Relaxed structures: Pm-3m LuPd(100) on R-3m LaCuO2(11-20)

10 cells of LuPd(100) on 3 of LaCuO2(11-20), with [010] along [1-100]; the film is strained by −0.4% and −2.3% in the plane and +1.7% along its normal. The learned potential PET-MAD placed the film on the substrate, for up to three pairs of terminations. DFT then relaxed up to 6 Å on each side of the interface, with the rest of the substrate held and the rest of the film rigid, and the same atoms of each slab alone.

The interface (30 Cu, 30 La, 40 Lu, 60 O and 40 Pd atoms), relaxed in r2SCAN+rVV10:
200
Lattice="-2.4254 6.178 0 -15.7364 -6.178 0 0 0 44.8" pbc="T T F"
La -16.944 -3.089 6.702
La -10.89 -3.089 6.702
La -7.261 3.089 6.702
O -16.71 -0.857 6.788
O -10.656 -0.857 6.788
O -4.602 -0.858 6.788
O -13.57 0.851 6.794
O -7.516 0.851 6.794
O -1.462 0.851 6.794
Cu -15.141 -0.001 6.853
Cu -9.087 -0.001 6.853
Cu -3.033 -0.001 6.853
La -12.116 -0.003 8.447
La -6.062 -0.003 8.447
La -0.008 -0.003 8.447
O -15.61 -3.694 8.498
O -9.556 -3.694 8.498
Cu -13.921 -3.094 8.526
O -12.233 -2.49 8.494
O -5.928 2.484 8.498
Cu -10.293 3.084 8.526
Cu -4.239 3.084 8.526
O -8.605 3.688 8.494
O -2.551 3.688 8.494
O -16.819 -0.662 10.425
O -10.765 -0.662 10.425
O -4.711 -0.662 10.425
Cu -15.137 0 10.422
Cu -9.083 0 10.422
Cu -3.029 0 10.422
O -13.455 0.663 10.431
O -7.401 0.663 10.431
O -1.347 0.663 10.431
La -16.946 -3.088 10.456
La -10.892 -3.088 10.456
La -7.263 3.09 10.456
O -15.597 -3.746 12.335
O -9.543 -3.746 12.335
Cu -13.922 -3.089 12.335
Cu -7.868 -3.089 12.335
O -12.247 -2.431 12.335
O -6.193 -2.431 12.335
La -12.108 0 12.335
La -6.054 0 12.335
La 0 0 12.335
O -5.915 2.431 12.335
Cu -4.24 3.089 12.335
O -2.565 3.747 12.335
La -10.895 -3.089 14.251
O -16.81 -0.657 14.251
O -10.756 -0.658 14.251
O -4.702 -0.657 14.251
Cu -15.135 0 14.251
Cu -9.081 0 14.251
Cu -3.027 0 14.251
O -13.46 0.658 14.251
O -7.406 0.658 14.251
O -1.352 0.658 14.251
La -7.267 3.089 14.251
La -1.213 3.089 14.251
O -15.597 -3.746 16.167
O -9.543 -3.746 16.167
Cu -13.922 -3.089 16.167
Cu -7.868 -3.089 16.167
O -12.247 -2.431 16.167
O -6.193 -2.431 16.167
La -12.108 0 16.167
La -6.054 0 16.167
La 0 0 16.167
O -5.915 2.432 16.167
Cu -4.24 3.089 16.167
O -2.565 3.747 16.167
La -10.895 -3.089 18.083
O -16.81 -0.657 18.083
O -10.756 -0.658 18.083
O -4.702 -0.657 18.083
Cu -15.135 0 18.083
Cu -9.081 0 18.083
Cu -3.027 0 18.083
O -13.46 0.658 18.083
O -7.406 0.658 18.083
O -1.352 0.658 18.083
La -7.267 3.089 18.083
La -1.213 3.089 18.083
Cu -7.953 -3.019 19.943
O -6.283 -2.392 19.882
O -15.629 -3.745 19.997
O -12.249 -2.433 20.009
La -12.117 0.028 20.04
La -6.017 0.03 19.968
La -2.441 6.127 20.018
O -9.596 -3.684 20.106
O -5.969 2.52 20.051
Cu -4.264 3.106 20.065
O -2.557 3.674 20.09
Cu -13.881 -3.232 20.188
O -13.871 0.714 21.442
O -7.4 0.621 21.749
La -7.523 2.933 21.808
Cu -13.39 -5.067 21.943
La -16.812 -3.114 21.918
La -11.001 -3.065 21.943
O -1.373 0.65 21.931
O -16.884 -0.789 22.007
O -4.747 -0.781 21.959
Cu -3.062 -0.063 22.099
O -11.467 -0.765 22.29
La -13.475 -0.293 23.438
La -6.243 0.094 23.57
O -6.124 2.393 23.553
La -15.628 -6.011 23.764
Cu -10.299 -0.401 23.998
Cu -13.153 -4.361 24.2
O -16.323 -3.61 24.445
O -10.782 -4.088 24.455
O -13.235 -2.354 24.544
Cu -3.032 0.393 24.524
Cu -8.651 -2.176 24.693
O -3.321 4.15 24.983
Lu -5.464 3.559 25.052
O -4.951 -1.589 25.321
Lu -11.451 -2.326 25.703
Lu -14.815 -2.91 25.835
Lu -2.189 2.559 25.85
Lu -11.766 1.404 25.853
Lu -8.793 3.326 26.251
Lu -8.673 -0.199 26.417
Lu -4.765 0.189 26.547
Lu -15.481 0.43 26.649
Lu -3.445 5.445 26.673
Pd -13.09 -0.562 27.537
Pd -9.185 -2.558 27.715
Pd -7.019 1.822 27.724
Pd -16.819 -1.621 27.889
Pd -4.324 3.029 27.894
Pd -15.505 -4.727 28.008
Pd -12.511 -3.475 28.065
Pd -10.368 0.929 28.191
Pd -6.463 -0.986 28.265
Pd -2.798 0.461 28.305
Lu -6.383 4.223 29.44
Lu -14.581 -2.403 29.511
Lu -11.323 -1.399 29.538
Lu -12.711 1.641 29.488
Lu -1.942 2.549 29.648
Lu -9.544 3.027 29.734
Lu -8.343 -0.002 29.805
Lu -15.863 0.605 29.807
Lu -5.141 1.161 29.757
Lu -3.208 5.51 29.816
Pd -15.562 -4.682 31.369
Pd -12.414 -3.446 31.369
Pd -9.267 -2.211 31.369
Pd -16.774 -1.593 31.369
Pd -6.12 -0.975 31.369
Pd -13.627 -0.357 31.369
Pd -2.972 0.261 31.369
Pd -10.48 0.878 31.369
Pd -7.332 2.114 31.369
Pd -4.185 3.35 31.369
Lu -14.594 -2.52 33.096
Lu -11.447 -1.284 33.096
Lu -8.3 -0.048 33.096
Lu -15.807 0.569 33.096
Lu -5.152 1.187 33.096
Lu -12.66 1.805 33.096
Lu -2.005 2.423 33.096
Lu -9.512 3.041 33.096
Lu -6.365 4.276 33.096
Lu -3.218 5.512 33.096
Pd -15.562 -4.685 34.793
Pd -12.415 -3.45 34.793
Pd -9.267 -2.214 34.793
Pd -16.775 -1.597 34.793
Pd -6.12 -0.979 34.793
Pd -13.627 -0.361 34.793
Pd -2.973 0.257 34.793
Pd -10.48 0.875 34.793
Pd -7.333 2.11 34.793
Pd -4.186 3.346 34.793
Lu -14.593 -2.526 36.594
Lu -11.446 -1.29 36.594
Lu -8.299 -0.055 36.594
Lu -15.806 0.563 36.594
Lu -5.151 1.181 36.594
Lu -12.659 1.799 36.594
Lu -2.004 2.417 36.594
Lu -9.511 3.034 36.594
Lu -6.364 4.27 36.594
Lu -3.217 5.506 36.594
Pd -15.561 -4.687 38.078
Pd -12.414 -3.452 38.078
Pd -9.267 -2.216 38.078
Pd -16.774 -1.598 38.078
Pd -6.119 -0.98 38.078
Pd -13.627 -0.363 38.078
Pd -2.972 0.255 38.078
Pd -10.479 0.873 38.078
Pd -7.332 2.109 38.078
Pd -4.185 3.344 38.078

The strained slab of Pm-3m LuPd(100) alone (40 Lu and 40 Pd atoms), relaxed in r2SCAN+rVV10:
80
Lattice="-2.4254 6.178 0 -15.7364 -6.178 0 0 0 25.6" pbc="T T F"
Lu -4.543 -0.374 6.872
Lu -5.755 2.715 6.87
Lu -14.626 -2.556 7.045
Lu -11.409 -1.293 7.044
Lu -8.156 -0.015 7.036
Lu -15.836 0.534 7.041
Lu -12.615 1.798 7.042
Lu -2.142 2.346 7.041
Lu -9.362 3.077 7.043
Lu -3.354 5.435 7.039
Pd -15.593 -4.72 8.511
Pd -12.406 -3.47 8.535
Pd -9.225 -2.218 8.513
Pd -16.806 -1.628 8.512
Pd -13.624 -0.378 8.536
Pd -10.436 0.871 8.51
Pd -6.277 -1.055 8.828
Pd -2.806 0.3 8.828
Pd -7.484 2.024 8.827
Pd -4.021 3.392 8.828
Lu -5.146 1.166 10.339
Lu -6.362 4.253 10.337
Lu -14.578 -2.537 10.389
Lu -11.454 -1.311 10.389
Lu -15.791 0.552 10.388
Lu -12.665 1.779 10.388
Lu -8.358 -0.095 10.461
Lu -1.938 2.425 10.461
Lu -9.568 2.994 10.461
Lu -3.151 5.514 10.461
Pd -15.557 -4.704 12.099
Pd -12.409 -3.469 12.099
Pd -9.262 -2.233 12.099
Pd -16.769 -1.615 12.099
Pd -6.115 -0.997 12.099
Pd -13.622 -0.38 12.099
Pd -2.968 0.238 12.099
Pd -10.475 0.856 12.099
Pd -7.328 2.091 12.099
Pd -4.18 3.327 12.099
Lu -14.589 -2.542 13.825
Lu -11.442 -1.306 13.825
Lu -8.295 -0.071 13.825
Lu -15.802 0.547 13.825
Lu -5.148 1.165 13.825
Lu -12.655 1.783 13.825
Lu -2 2.4 13.825
Lu -9.508 3.018 13.825
Lu -6.36 4.254 13.825
Lu -3.213 5.489 13.825
Pd -15.557 -4.708 15.522
Pd -12.41 -3.472 15.522
Pd -9.263 -2.237 15.522
Pd -16.77 -1.619 15.522
Pd -6.115 -1.001 15.522
Pd -13.623 -0.383 15.522
Pd -2.968 0.234 15.522
Pd -10.475 0.852 15.522
Pd -7.328 2.088 15.522
Pd -4.181 3.323 15.522
Lu -14.588 -2.548 17.323
Lu -11.441 -1.313 17.323
Lu -8.294 -0.077 17.323
Lu -15.801 0.541 17.323
Lu -5.146 1.159 17.323
Lu -12.654 1.776 17.323
Lu -1.999 2.394 17.323
Lu -9.507 3.012 17.323
Lu -6.359 4.248 17.323
Lu -3.212 5.483 17.323
Pd -15.556 -4.71 18.808
Pd -12.409 -3.474 18.808
Pd -9.262 -2.239 18.808
Pd -16.769 -1.621 18.808
Pd -6.114 -1.003 18.808
Pd -13.622 -0.385 18.808
Pd -2.967 0.233 18.808
Pd -10.474 0.851 18.808
Pd -7.327 2.086 18.808
Pd -4.18 3.322 18.808

The interface (30 Cu, 30 La, 40 Lu, 60 O and 40 Pd atoms), relaxed in r2SCAN+rVV10:
200
Lattice="-2.4254 6.178 0 -15.7364 -6.178 0 0 0 44.8" pbc="T T F"
La -16.944 -3.089 6.874
La -10.89 -3.089 6.874
La -7.261 3.089 6.874
O -16.71 -0.857 6.96
O -10.656 -0.857 6.96
O -4.602 -0.858 6.96
Cu -15.141 -0.001 7.025
Cu -9.087 -0.001 7.025
Cu -3.033 -0.001 7.025
O -13.57 0.851 6.966
O -7.516 0.851 6.966
O -1.462 0.851 6.966
La -12.116 -0.003 8.619
La -6.062 -0.003 8.619
La -0.008 -0.003 8.619
O -15.61 -3.694 8.669
O -9.556 -3.694 8.669
Cu -13.921 -3.094 8.698
O -12.233 -2.49 8.666
O -5.928 2.484 8.669
Cu -10.293 3.084 8.698
Cu -4.239 3.084 8.698
O -8.605 3.688 8.666
O -2.551 3.688 8.666
La -16.946 -3.088 10.628
La -10.892 -3.088 10.628
O -16.819 -0.662 10.597
O -10.765 -0.662 10.597
O -4.711 -0.662 10.597
Cu -15.137 0 10.594
Cu -9.083 0 10.594
Cu -3.029 0 10.594
O -13.455 0.663 10.602
O -7.401 0.663 10.602
O -1.347 0.663 10.602
La -7.263 3.09 10.628
O -15.597 -3.746 12.507
O -9.543 -3.746 12.507
Cu -13.922 -3.089 12.507
Cu -7.868 -3.089 12.507
O -12.247 -2.431 12.507
O -6.193 -2.431 12.507
La -12.108 0 12.507
La -6.054 0 12.507
La 0 0 12.507
O -5.915 2.431 12.507
Cu -4.24 3.089 12.507
O -2.565 3.747 12.507
La -10.895 -3.089 14.423
O -16.81 -0.657 14.423
O -10.756 -0.658 14.423
O -4.702 -0.657 14.423
Cu -15.135 0 14.423
Cu -9.081 0 14.423
Cu -3.027 0 14.423
O -13.46 0.658 14.423
O -7.406 0.658 14.423
O -1.352 0.658 14.423
La -7.267 3.089 14.423
La -1.213 3.089 14.423
O -15.597 -3.746 16.338
O -9.543 -3.746 16.338
Cu -13.922 -3.089 16.338
Cu -7.868 -3.089 16.338
O -12.247 -2.431 16.338
O -6.193 -2.431 16.338
La -12.108 0 16.338
La -6.054 0 16.338
La 0 0 16.338
O -5.915 2.432 16.338
Cu -4.24 3.089 16.338
O -2.565 3.747 16.338
La -10.895 -3.089 18.255
O -16.81 -0.657 18.255
O -10.756 -0.658 18.255
O -4.702 -0.657 18.255
Cu -15.135 0 18.255
Cu -9.081 0 18.255
Cu -3.027 0 18.255
O -13.46 0.658 18.255
O -7.406 0.658 18.255
O -1.352 0.658 18.255
La -7.267 3.089 18.255
La -1.213 3.089 18.255
O -6.275 -2.374 20.09
La -12.14 -0.064 20.134
La -6.018 0.058 20.125
O -15.663 -3.747 20.229
Cu -13.987 -3.117 20.207
Cu -7.932 -3.08 20.154
O -12.297 -2.514 20.165
La -18.144 0.002 20.175
O -12.009 2.377 20.23
O -5.941 2.502 20.17
Cu -4.268 3.142 20.164
O -2.586 3.767 20.167
O -10.684 -0.841 21.943
Cu -9.082 -0.062 21.886
O -7.493 0.739 21.929
La -11.033 -3.249 22.131
O -4.766 -0.552 22.134
Cu -3.07 0.011 22.133
O -1.373 0.592 22.099
La -7.418 3.169 22.096
O -16.78 -0.688 22.152
Cu -15.065 -0.136 22.19
O -13.37 0.505 22.161
La -1.358 3.037 22.19
O -6.69 -2.193 23.417
O -2.98 3.862 23.738
O -12.407 -2.273 23.807
La -11.783 -0.068 23.838
La -6.319 0.034 23.815
Cu -14.039 -3.019 23.893
Cu -4.593 3.109 23.943
La -2.458 6.131 23.919
O -15.617 -3.868 23.951
Cu -8.138 -3.007 24.031
O -6.255 2.413 24.067
O -12.18 2.317 24.268
Pd -9.648 1.424 25.949
Pd -8.661 -1.211 26.017
Pd -12.348 -2.627 26.071
Pd -15.168 -3.911 26.216
Pd -13.511 0.021 26.212
Pd -2.52 0.88 26.174
Pd -6.815 2.734 26.197
Pd -3.622 3.95 26.178
Lu -9.864 -3.665 26.331
Pd -16.215 -0.967 26.278
Pd -5.606 -0.47 26.509
Lu -6.784 -2.619 27.637
Lu -10.98 -0.551 27.563
Lu -12.923 -4.871 27.665
Lu -3.374 -1.306 27.658
Lu -0.307 -0.012 27.667
Lu -4.665 1.819 27.66
Lu -1.553 3.051 27.674
Lu -7.803 0.61 27.798
Lu -14.162 -1.888 27.909
Pd -11.769 -2.774 29.237
Pd -6.878 2.805 29.317
Pd -15.14 -4.093 29.372
Pd -8.872 -1.604 29.37
Pd -5.619 -0.387 29.432
Pd -13.109 0.375 29.375
Pd -2.515 0.897 29.422
Pd -3.695 3.978 29.358
Pd -16.359 -0.917 29.452
Pd -10.061 1.496 29.456
Lu -12.919 -4.968 31.079
Lu -9.772 -3.733 31.079
Lu -6.625 -2.497 31.079
Lu -14.132 -1.879 31.079
Lu -3.477 -1.262 31.079
Lu -10.985 -0.644 31.079
Lu -0.33 -0.026 31.079
Lu -7.837 0.592 31.079
Lu -4.69 1.827 31.079
Lu -1.543 3.063 31.079
Pd -15.099 -4.042 32.806
Pd -11.952 -2.806 32.806
Pd -8.805 -1.571 32.806
Pd -16.312 -0.953 32.806
Pd -5.657 -0.335 32.806
Pd -13.165 0.283 32.806
Pd -2.51 0.901 32.806
Pd -10.017 1.518 32.806
Pd -6.87 2.754 32.806
Pd -3.723 3.99 32.806
Lu -12.917 -4.967 34.502
Lu -9.769 -3.731 34.502
Lu -6.622 -2.496 34.502
Lu -14.129 -1.878 34.502
Lu -3.475 -1.26 34.502
Lu -10.982 -0.642 34.502
Lu -0.328 -0.024 34.502
Lu -7.835 0.593 34.502
Lu -4.688 1.829 34.502
Lu -1.54 3.064 34.502
Pd -15.097 -4.044 36.3
Pd -11.95 -2.809 36.3
Pd -8.803 -1.573 36.3
Pd -16.31 -0.955 36.3
Pd -5.656 -0.337 36.3
Pd -13.163 0.28 36.3
Pd -2.508 0.898 36.3
Pd -10.016 1.516 36.3
Pd -6.868 2.752 36.3
Pd -3.721 3.987 36.3
Lu -12.915 -4.971 37.89
Lu -9.768 -3.735 37.89
Lu -6.62 -2.5 37.89
Lu -14.128 -1.882 37.89
Lu -3.473 -1.264 37.89
Lu -10.98 -0.646 37.89
Lu -0.326 -0.028 37.89
Lu -7.833 0.589 37.89
Lu -4.686 1.825 37.89
Lu -1.538 3.061 37.89

The strained slab of Pm-3m LuPd(100) alone (40 Lu and 40 Pd atoms), relaxed in r2SCAN+rVV10:
80
Lattice="-2.4254 6.178 0 -15.7364 -6.178 0 0 0 25.6" pbc="T T F"
Pd -15.11 -4.049 7.033
Pd -11.964 -2.814 7.032
Pd -8.802 -1.573 7.032
Pd -16.319 -0.971 7.033
Pd -5.658 -0.338 7.033
Pd -13.173 0.264 7.032
Pd -2.519 0.893 7.032
Pd -10.011 1.506 7.032
Pd -6.867 2.74 7.034
Pd -3.729 3.974 7.033
Lu -12.925 -4.98 8.442
Lu -9.776 -3.743 8.431
Lu -6.627 -2.507 8.443
Lu -14.137 -1.891 8.448
Lu -3.482 -1.272 8.444
Lu -10.988 -0.654 8.444
Lu -0.335 -0.037 8.441
Lu -7.84 0.582 8.449
Lu -4.694 1.817 8.454
Lu -1.548 3.052 8.451
Pd -15.104 -4.056 10.2
Pd -11.952 -2.819 10.193
Pd -8.809 -1.585 10.194
Pd -16.319 -0.961 10.199
Pd -5.66 -0.347 10.203
Pd -13.168 0.277 10.193
Pd -2.513 0.887 10.204
Pd -10.024 1.511 10.194
Pd -6.874 2.746 10.202
Pd -3.728 3.983 10.204
Lu -12.923 -4.978 11.895
Lu -9.776 -3.743 11.895
Lu -6.629 -2.507 11.895
Lu -14.136 -1.889 11.895
Lu -3.482 -1.272 11.895
Lu -10.989 -0.654 11.895
Lu -0.334 -0.036 11.895
Lu -7.842 0.582 11.895
Lu -4.694 1.817 11.895
Lu -1.547 3.053 11.895
Pd -15.103 -4.052 13.622
Pd -11.956 -2.816 13.622
Pd -8.809 -1.58 13.622
Pd -16.316 -0.963 13.622
Pd -5.662 -0.345 13.622
Pd -13.169 0.273 13.622
Pd -2.514 0.891 13.622
Pd -10.022 1.508 13.622
Pd -6.874 2.744 13.622
Pd -3.727 3.98 13.622
Lu -12.921 -4.977 15.318
Lu -9.774 -3.741 15.318
Lu -6.627 -2.506 15.318
Lu -14.134 -1.888 15.318
Lu -3.479 -1.27 15.318
Lu -10.986 -0.652 15.318
Lu -0.332 -0.034 15.318
Lu -7.839 0.583 15.318
Lu -4.692 1.819 15.318
Lu -1.545 3.055 15.318
Pd -15.102 -4.054 17.116
Pd -11.954 -2.819 17.116
Pd -8.807 -1.583 17.116
Pd -16.314 -0.965 17.116
Pd -5.66 -0.347 17.116
Pd -13.167 0.27 17.116
Pd -2.513 0.888 17.116
Pd -10.02 1.506 17.116
Pd -6.873 2.742 17.116
Pd -3.725 3.977 17.116
Lu -12.919 -4.981 18.706
Lu -9.772 -3.745 18.706
Lu -6.625 -2.51 18.706
Lu -14.132 -1.892 18.706
Lu -3.477 -1.274 18.706
Lu -10.985 -0.656 18.706
Lu -0.33 -0.038 18.706
Lu -7.837 0.579 18.706
Lu -4.69 1.815 18.706
Lu -1.543 3.051 18.706
